Relaxed surfaces of BiVO4 (Pbcn)

Miller indices refer to the conventional cell with roughly a = 5.1 Å, b = 12.0 Å, c = 5.3 Å. A slab's termination, or an adsorbate's site, needn't be the most stable one. Unless it was free, the lattice is the bulk crystal's, which may come from another functional.

A (010) slab with CO added as an adsorbate (Bi4CO17V4), relaxed in r2SCAN with the first 16 atoms held:
26
Lattice="5.023 0 0 0 5.3067 0 0 0 25.159" pbc="T T F"
O 0.751 0.199 6.042
O 4.272 2.455 6.042
V 0 1.327 6.984
Bi 2.511 3.98 7.035
O 3.729 0.439 7.9
O 1.294 2.214 7.9
O 3.702 3.129 8.759
O 1.321 4.831 8.759
V 0 3.98 9.616
Bi 2.511 1.327 9.664
O 0.699 2.861 10.632
O 4.324 5.099 10.632
O 1.813 0.208 12.027
O 3.21 2.445 12.027
V 2.511 1.327 13.043
Bi 0 3.98 12.995
O 3.829 0.467 13.899
O 1.193 2.173 13.903
O 3.785 3.097 14.741
O 1.207 4.857 14.789
Bi 5.013 1.294 15.637
V 2.527 3.978 15.679
O 3.308 5.115 16.608
O 1.811 2.86 16.652
C 0.998 0.146 18.422
O 1.393 5.112 19.418
